Relaxed structures: Ca(111) on C-ended W2C(110) (ζ-Fe2N structure)

The metal film is strained to fit the substrate, and the learned potential PET-MAD placed it. DFT then relaxed the substrate's upper half and the film's two nearest planes, with the rest of the film rigid.

The strained film alone (24 Ca atoms), relaxed in r2SCAN+rVV10:
24
Lattice="7.6788 0 0 0 10.3903 0 0 0 32.8594" pbc="T T F"
Ca 6.776 5.636 17.845
Ca 1.58 9.025 17.825
Ca 0.2 2.08 17.941
Ca 2.927 5.635 17.883
Ca 5.407 9.053 17.884
Ca 4.043 2.098 17.957
Ca 1.428 4.022 20.944
Ca 5.271 4.046 20.937
Ca 2.561 0.511 20.968
Ca 6.396 0.546 21.006
Ca 0.095 7.497 20.956
Ca 3.932 7.492 20.977
Ca 3.753 2.432 24.097
Ca 7.593 2.432 24.097
Ca 2.473 5.896 24.097
Ca 6.313 5.896 24.097
Ca 1.194 9.359 24.097
Ca 5.033 9.359 24.097
Ca 3.326 0.123 27.301
Ca 7.166 0.123 27.301
Ca 2.047 3.587 27.301
Ca 5.886 3.587 27.301
Ca 0.767 7.05 27.301
Ca 4.606 7.05 27.301

The substrate's slab alone (24 C and 48 W atoms), relaxed in r2SCAN+rVV10:
72
Lattice="7.6788 0 0 0 10.3903 0 0 0 32.8594" pbc="T T F"
C 3.2 1.137 5.502
C 7.039 1.46 5.5
C 3.2 6.332 5.502
C 7.039 6.655 5.5
W 5.256 0.473 5.756
W 1.415 2.124 5.757
W 5.256 5.669 5.756
W 1.415 7.319 5.757
W 6.268 3.07 6.525
W 2.428 4.724 6.526
W 6.268 8.265 6.525
W 2.428 9.919 6.526
W 0.01 0.428 7.279
W 3.85 2.17 7.279
W 0.01 5.623 7.279
W 3.85 7.365 7.279
W 1.103 2.923 8.242
W 4.942 4.869 8.243
W 1.103 8.118 8.242
W 4.942 10.064 8.243
C 3.019 3.883 8.284
C 6.859 3.91 8.284
C 3.019 9.078 8.284
C 6.859 9.105 8.284
W 2.243 0.434 9.183
W 6.082 2.163 9.182
W 2.243 5.629 9.183
W 6.082 7.358 9.182
W 3.537 3.019 10.085
W 7.377 4.774 10.085
W 3.537 8.214 10.085
W 7.377 9.969 10.085
W 4.705 0.442 11.028
C 2.794 1.302 11.03
C 6.633 1.296 11.03
W 0.866 2.155 11.028
W 4.705 5.637 11.028
C 2.794 6.497 11.03
C 6.633 6.491 11.03
W 0.866 7.351 11.028
W 5.87 3.002 12.013
C 0.125 3.866 11.958
C 3.964 3.926 11.959
W 2.031 4.791 12.013
W 5.87 8.197 12.013
C 0.125 9.062 11.958
C 3.964 9.121 11.959
W 2.031 9.986 12.013
W 7.103 0.421 12.895
W 3.264 2.176 12.896
W 7.103 5.616 12.895
W 3.264 7.372 12.896
W 0.536 2.966 13.842
W 4.376 4.827 13.842
W 0.536 8.161 13.842
W 4.376 10.022 13.842
W 1.724 0.465 14.611
W 5.564 2.132 14.611
W 1.724 5.66 14.611
W 5.564 7.327 14.611
C 3.641 1.305 14.907
C 7.481 1.292 14.906
C 3.641 6.501 14.907
C 7.481 6.487 14.906
W 3.029 3.176 15.45
W 6.868 4.617 15.45
W 3.029 8.371 15.45
W 6.868 9.812 15.45
C 4.97 3.81 15.753
C 1.13 3.982 15.753
C 4.97 9.005 15.753
C 1.13 9.178 15.753

The strained film alone (24 Ca atoms), relaxed in r2SCAN+rVV10:
24
Lattice="7.6788 0 0 0 10.3903 0 0 0 32.8594" pbc="T T F"
Ca 3.669 1.645 17.809
Ca 7.509 1.646 17.81
Ca 2.39 5.109 17.81
Ca 6.229 5.11 17.81
Ca 1.111 8.573 17.811
Ca 4.95 8.573 17.81
Ca 1.206 3.291 20.871
Ca 5.045 3.292 20.872
Ca 3.764 6.755 20.871
Ca 7.604 6.755 20.871
Ca 2.484 10.218 20.87
Ca 6.324 10.218 20.871
Ca 0.217 1.291 24.032
Ca 4.057 1.291 24.032
Ca 2.777 4.755 24.032
Ca 6.617 4.755 24.032
Ca 1.497 8.218 24.032
Ca 5.337 8.218 24.032
Ca 2.35 2.446 27.235
Ca 6.19 2.446 27.235
Ca 1.071 5.909 27.235
Ca 4.91 5.909 27.235
Ca 3.63 9.373 27.235
Ca 7.47 9.373 27.235
